Relaxed point defects in HoPt2Si2 (P4/nmm)

Each is one defect in a periodic cell, named by the atoms that it adds and removes. Nearby atoms may have rearranged, and its site needn't be the most stable one. Unless it was free, the lattice is the bulk crystal's, which may come from another functional.

One Si vacancy (Ho10Pt20Si19), relaxed in r2SCAN:
49
Lattice="-4.1501 -8.3002 0 -8.3002 4.1501 0 8.3002 4.1501 -9.8636" pbc="T T T"
Pt 1.064 -1.01 -9.859
Pt 5.165 3.09 -9.863
Pt 1.005 7.242 -9.861
Pt 3.105 -3.123 -9.824
Pt -1.004 5.151 -9.831
Si -1.041 -0.993 -8.524
Si 3.118 -1.03 -8.526
Si -1.035 3.056 -8.534
Si 3.103 3.16 -8.546
Si -1.058 7.243 -8.531
Ho -3.103 1.032 -7.357
Ho 1.023 1.041 -7.372
Ho -3.114 5.171 -7.35
Ho 1.045 5.185 -7.351
Ho 1.043 -3.105 -7.347
Pt -5.203 -1.081 -6.162
Pt -1.054 -0.976 -6.159
Pt 3.108 -1.029 -6.161
Pt -1.042 3.059 -6.173
Pt 3.104 3.167 -6.172
Si -5.143 1.03 -4.962
Si 3.071 1.066 -4.966
Si -5.192 -3.153 -4.902
Si -1.011 -3.071 -4.902
Si -7.279 -1.041 -4.933
Si -3.102 -1.009 -4.928
Si 0.998 -1.021 -4.94
Si -3.082 3.083 -4.937
Si 1 3.076 -4.938
Pt -7.305 -3.114 -3.705
Pt -3.102 -3.121 -3.704
Pt -7.211 1.031 -3.697
Pt -3.047 1.041 -3.705
Pt 0.969 1.027 -3.713
Ho -5.204 -5.189 -2.504
Ho -1.058 -5.182 -2.518
Ho -5.179 -1.03 -2.513
Ho -1.042 -1.035 -2.497
Ho -5.193 3.119 -2.531
Si -3.173 -7.266 -1.355
Si -7.29 -3.106 -1.335
Si -3.098 -3.111 -1.334
Si -7.227 1.02 -1.321
Si -3.081 1.03 -1.341
Pt -9.412 -3.14 -0.078
Pt -3.116 -5.169 -0.011
Pt -5.194 -3.1 -0.005
Pt -7.256 -1.056 -0.008
Pt -5.133 1.116 -0.007
